Relaxed structures from a DFT study of CHCHCCHO adsorbed on Ru(10-15)

They can include metastable forms and reference structures, such as a clean host or a free molecule. Learned potentials proposed many of the starting structures, and made any amorphous part.

A slab (C4H3ORu80), relaxed in rev-vdW-DF2 with the first 40 atoms held:
88
Lattice="12.5651 0 0 -1.1695 10.7792 0 0 0 22.5" pbc="T T F"
Ru 6.883 0.747 6
Ru 6.591 3.442 6
Ru 6.299 6.136 6
Ru 6.006 8.831 6
Ru 0.308 0.034 6.134
Ru 0.016 2.728 6.134
Ru -0.276 5.423 6.134
Ru -0.569 8.118 6.134
Ru 4.544 1.856 6.804
Ru 4.252 4.551 6.804
Ru 3.96 7.246 6.804
Ru 3.667 9.941 6.804
Ru 10.535 1.143 6.937
Ru 10.242 3.838 6.937
Ru 9.95 6.533 6.937
Ru 9.657 9.227 6.937
Ru 2.498 0.271 7.607
Ru 2.205 2.966 7.607
Ru 1.913 5.661 7.607
Ru 1.621 8.355 7.607
Ru 8.196 2.252 7.741
Ru 7.903 4.947 7.741
Ru 7.611 7.642 7.741
Ru 7.318 10.337 7.741
Ru 0.159 1.381 8.411
Ru -0.134 4.075 8.411
Ru -0.426 6.77 8.411
Ru -0.718 9.465 8.411
Ru 6.149 0.667 8.544
Ru 5.857 3.362 8.544
Ru 5.564 6.057 8.544
Ru 5.272 8.752 8.544
Ru 10.385 2.49 9.214
Ru 10.092 5.185 9.214
Ru 9.8 7.88 9.214
Ru 9.508 10.574 9.214
Ru 3.81 1.777 9.348
Ru 3.518 4.471 9.348
Ru 3.225 7.166 9.348
Ru 2.933 9.861 9.348
Ru 8.349 0.908 10.026
Ru 8.064 3.599 10.026
Ru 7.768 6.296 10.017
Ru 7.48 8.984 10.029
Ru 1.761 0.191 10.117
Ru 1.471 2.887 10.11
Ru 1.174 5.582 10.122
Ru 0.885 8.277 10.121
Ru 5.994 2.013 10.796
Ru 5.703 4.705 10.806
Ru 5.407 7.405 10.801
Ru 5.118 10.1 10.802
Ru 11.979 1.309 10.93
Ru 11.677 4 10.933
Ru 11.383 6.693 10.941
Ru 11.098 9.377 10.941
Ru 3.918 0.424 11.638
Ru 3.63 3.128 11.635
Ru 3.337 5.819 11.63
Ru 3.044 8.5 11.638
Ru 9.331 5.099 11.736
Ru 9.581 2.405 11.811
Ru 8.993 7.778 11.833
Ru 8.699 10.491 11.769
Ru 1.59 1.541 12.335
Ru 1.281 4.225 12.335
Ru 0.989 6.921 12.342
Ru 0.721 9.633 12.347
Ru 7.496 0.812 12.477
Ru 7.226 3.53 12.478
Ru 6.935 6.185 12.482
Ru 6.628 8.898 12.483
Ru 11.938 2.666 13.084
Ru 11.607 5.353 13.075
Ru 11.293 8.046 13.089
Ru 11.08 10.754 13.111
Ru 5.285 1.941 13.231
Ru 4.994 4.63 13.237
Ru 4.704 7.319 13.237
Ru 4.395 10.02 13.233
C 9.086 10.539 13.806
C 9.323 8.02 13.89
O 10.127 2.203 13.992
C 10.543 1.002 14.454
C 9.469 9.317 14.475
H 9.172 7.186 14.59
H 10.839 1.017 15.515
H 9.705 9.375 15.55

A slab (C4H3ORu80), relaxed in rev-vdW-DF2 with the first 40 atoms held:
88
Lattice="12.5651 0 0 -1.1695 10.7792 0 0 0 22.5" pbc="T T F"
Ru 6.883 0.747 6
Ru 6.591 3.442 6
Ru 6.299 6.136 6
Ru 6.006 8.831 6
Ru 0.308 0.034 6.134
Ru 0.016 2.728 6.134
Ru -0.276 5.423 6.134
Ru -0.569 8.118 6.134
Ru 4.544 1.856 6.804
Ru 4.252 4.551 6.804
Ru 3.96 7.246 6.804
Ru 3.667 9.941 6.804
Ru 10.535 1.143 6.937
Ru 10.242 3.838 6.937
Ru 9.95 6.533 6.937
Ru 9.657 9.227 6.937
Ru 2.498 0.271 7.607
Ru 2.205 2.966 7.607
Ru 1.913 5.661 7.607
Ru 1.621 8.355 7.607
Ru 8.196 2.252 7.741
Ru 7.903 4.947 7.741
Ru 7.611 7.642 7.741
Ru 7.318 10.337 7.741
Ru 0.159 1.381 8.411
Ru -0.134 4.075 8.411
Ru -0.426 6.77 8.411
Ru -0.718 9.465 8.411
Ru 6.149 0.667 8.544
Ru 5.857 3.362 8.544
Ru 5.564 6.057 8.544
Ru 5.272 8.752 8.544
Ru 10.385 2.49 9.214
Ru 10.092 5.185 9.214
Ru 9.8 7.88 9.214
Ru 9.508 10.574 9.214
Ru 3.81 1.777 9.348
Ru 3.518 4.471 9.348
Ru 3.225 7.166 9.348
Ru 2.933 9.861 9.348
Ru 8.339 0.898 10.003
Ru 8.05 3.609 10.01
Ru 7.765 6.293 10.025
Ru 7.472 8.985 10.015
Ru 1.762 0.197 10.117
Ru 1.475 2.885 10.11
Ru 1.176 5.582 10.121
Ru 0.889 8.282 10.115
Ru 5.997 2.014 10.8
Ru 5.703 4.712 10.803
Ru 5.416 7.402 10.798
Ru 5.123 10.1 10.804
Ru 11.972 1.313 10.948
Ru 11.688 3.979 10.944
Ru 11.388 6.704 10.938
Ru 11.095 9.384 10.95
Ru 3.929 0.427 11.629
Ru 3.629 3.116 11.644
Ru 3.332 5.817 11.64
Ru 3.05 8.515 11.646
Ru 9.617 2.387 11.696
Ru 8.75 10.509 11.722
Ru 9.314 5.069 11.812
Ru 9.007 7.806 11.8
Ru 1.557 1.541 12.337
Ru 1.316 4.206 12.332
Ru 1.023 6.958 12.343
Ru 0.731 9.648 12.332
Ru 7.544 0.815 12.471
Ru 7.227 3.482 12.479
Ru 6.925 6.199 12.522
Ru 6.648 8.928 12.477
Ru 11.687 5.376 13.042
Ru 11.845 2.674 13.137
Ru 11.298 8.048 13.083
Ru 11.03 10.739 13.095
Ru 5.301 1.933 13.235
Ru 4.989 4.621 13.231
Ru 4.704 7.331 13.229
Ru 4.427 10.026 13.237
C 9.85 5.164 13.949
C 9.444 7.65 13.909
C 8.99 6.308 14.149
H 8.93 8.424 14.501
O 10.495 2.974 14.668
C 9.676 3.961 14.7
H 8.079 6.165 14.77
H 8.856 3.875 15.439

A slab (C4H3ORu80), relaxed in rev-vdW-DF2 with the first 40 atoms held:
88
Lattice="12.5651 0 0 -1.1695 10.7792 0 0 0 22.5" pbc="T T F"
Ru 6.883 0.747 6
Ru 6.591 3.442 6
Ru 6.299 6.136 6
Ru 6.006 8.831 6
Ru 0.308 0.034 6.134
Ru 0.016 2.728 6.134
Ru -0.276 5.423 6.134
Ru -0.569 8.118 6.134
Ru 4.544 1.856 6.804
Ru 4.252 4.551 6.804
Ru 3.96 7.246 6.804
Ru 3.667 9.941 6.804
Ru 10.535 1.143 6.937
Ru 10.242 3.838 6.937
Ru 9.95 6.533 6.937
Ru 9.657 9.227 6.937
Ru 2.498 0.271 7.607
Ru 2.205 2.966 7.607
Ru 1.913 5.661 7.607
Ru 1.621 8.355 7.607
Ru 8.196 2.252 7.741
Ru 7.903 4.947 7.741
Ru 7.611 7.642 7.741
Ru 7.318 10.337 7.741
Ru 0.159 1.381 8.411
Ru -0.134 4.075 8.411
Ru -0.426 6.77 8.411
Ru -0.718 9.465 8.411
Ru 6.149 0.667 8.544
Ru 5.857 3.362 8.544
Ru 5.564 6.057 8.544
Ru 5.272 8.752 8.544
Ru 10.385 2.49 9.214
Ru 10.092 5.185 9.214
Ru 9.8 7.88 9.214
Ru 9.508 10.574 9.214
Ru 3.81 1.777 9.348
Ru 3.518 4.471 9.348
Ru 3.225 7.166 9.348
Ru 2.933 9.861 9.348
Ru 8.336 0.899 10.013
Ru 8.066 3.606 10.015
Ru 7.76 6.293 10.006
Ru 7.483 9.001 10.03
Ru 1.76 0.189 10.108
Ru 1.477 2.89 10.115
Ru 1.185 5.584 10.111
Ru 0.895 8.279 10.113
Ru 5.991 2.009 10.79
Ru 5.702 4.727 10.791
Ru 5.423 7.405 10.801
Ru 5.085 10.077 10.763
Ru 11.984 1.309 10.922
Ru 11.677 3.993 10.943
Ru 11.389 6.692 10.929
Ru 11.103 9.384 10.937
Ru 3.901 0.405 11.618
Ru 3.63 3.12 11.637
Ru 3.345 5.819 11.649
Ru 9.348 5.127 11.728
Ru 9.042 7.783 11.742
Ru 3.062 8.505 11.652
Ru 9.641 2.411 11.792
Ru 8.73 10.479 11.801
Ru 1.592 1.53 12.324
Ru 1.299 4.234 12.326
Ru 0.997 6.929 12.322
Ru 0.707 9.614 12.332
Ru 7.523 0.818 12.486
Ru 7.264 3.56 12.51
Ru 6.977 6.249 12.464
Ru 6.647 8.908 12.468
Ru 11.933 2.667 13.097
Ru 11.618 5.372 13.084
Ru 11.317 8.023 13.081
Ru 11.047 10.76 13.072
Ru 4.981 4.667 13.237
Ru 4.73 7.341 13.235
Ru 4.427 10.048 13.223
Ru 5.292 1.975 13.255
O 10.322 0.284 13.866
C 8.559 1.92 13.856
C 9.979 1.635 13.962
C 6.461 3.086 14.523
C 7.886 2.959 14.591
H 10.525 2.153 14.799
H 8.467 3.614 15.258
H 6.038 3.817 15.253

A slab (C4H3ORu80), relaxed in rev-vdW-DF2 with the first 40 atoms held:
88
Lattice="12.5651 0 0 -1.1695 10.7792 0 0 0 22.5" pbc="T T F"
Ru 6.883 0.747 6
Ru 6.591 3.442 6
Ru 6.299 6.136 6
Ru 6.006 8.831 6
Ru 0.308 0.034 6.134
Ru 0.016 2.728 6.134
Ru -0.276 5.423 6.134
Ru -0.569 8.118 6.134
Ru 4.544 1.856 6.804
Ru 4.252 4.551 6.804
Ru 3.96 7.246 6.804
Ru 3.667 9.941 6.804
Ru 10.535 1.143 6.937
Ru 10.242 3.838 6.937
Ru 9.95 6.533 6.937
Ru 9.657 9.227 6.937
Ru 2.498 0.271 7.607
Ru 2.205 2.966 7.607
Ru 1.913 5.661 7.607
Ru 1.621 8.355 7.607
Ru 8.196 2.252 7.741
Ru 7.903 4.947 7.741
Ru 7.611 7.642 7.741
Ru 7.318 10.337 7.741
Ru 0.159 1.381 8.411
Ru -0.134 4.075 8.411
Ru -0.426 6.77 8.411
Ru -0.718 9.465 8.411
Ru 6.149 0.667 8.544
Ru 5.857 3.362 8.544
Ru 5.564 6.057 8.544
Ru 5.272 8.752 8.544
Ru 10.385 2.49 9.214
Ru 10.092 5.185 9.214
Ru 9.8 7.88 9.214
Ru 9.508 10.574 9.214
Ru 3.81 1.777 9.348
Ru 3.518 4.471 9.348
Ru 3.225 7.166 9.348
Ru 2.933 9.861 9.348
Ru 8.348 0.9 10.024
Ru 8.046 3.601 10.002
Ru 7.768 6.299 10.019
Ru 7.485 8.986 10.036
Ru 1.759 0.192 10.116
Ru 1.47 2.884 10.115
Ru 1.183 5.583 10.116
Ru 0.883 8.278 10.118
Ru 5.99 2.014 10.805
Ru 5.705 4.714 10.807
Ru 5.412 7.406 10.801
Ru 5.124 10.107 10.811
Ru 11.966 1.307 10.943
Ru 11.674 3.995 10.934
Ru 11.389 6.684 10.936
Ru 11.099 9.387 10.948
Ru 3.919 0.432 11.639
Ru 3.632 3.122 11.641
Ru 3.337 5.812 11.636
Ru 3.043 8.515 11.648
Ru 9.638 2.431 11.698
Ru 9.329 5.077 11.734
Ru 9.007 7.762 11.827
Ru 8.701 10.484 11.798
Ru 1.565 1.527 12.339
Ru 1.27 4.226 12.327
Ru 0.999 6.923 12.336
Ru 0.723 9.637 12.347
Ru 7.565 0.86 12.518
Ru 7.235 3.538 12.466
Ru 6.943 6.196 12.483
Ru 6.632 8.889 12.483
Ru 11.9 2.673 13.093
Ru 11.609 5.332 13.083
Ru 11.337 8.038 13.082
Ru 10.998 10.752 13.116
Ru 5.271 1.955 13.239
Ru 5.004 4.63 13.236
Ru 4.702 7.324 13.232
Ru 4.397 10.019 13.238
C 9.411 7.888 13.882
C 9.014 10.375 13.856
O 8.467 1.142 14.439
C 9.58 9.182 14.473
H 9.271 7.042 14.57
C 9.518 0.505 14.741
H 9.809 9.232 15.55
H 9.878 0.618 15.783
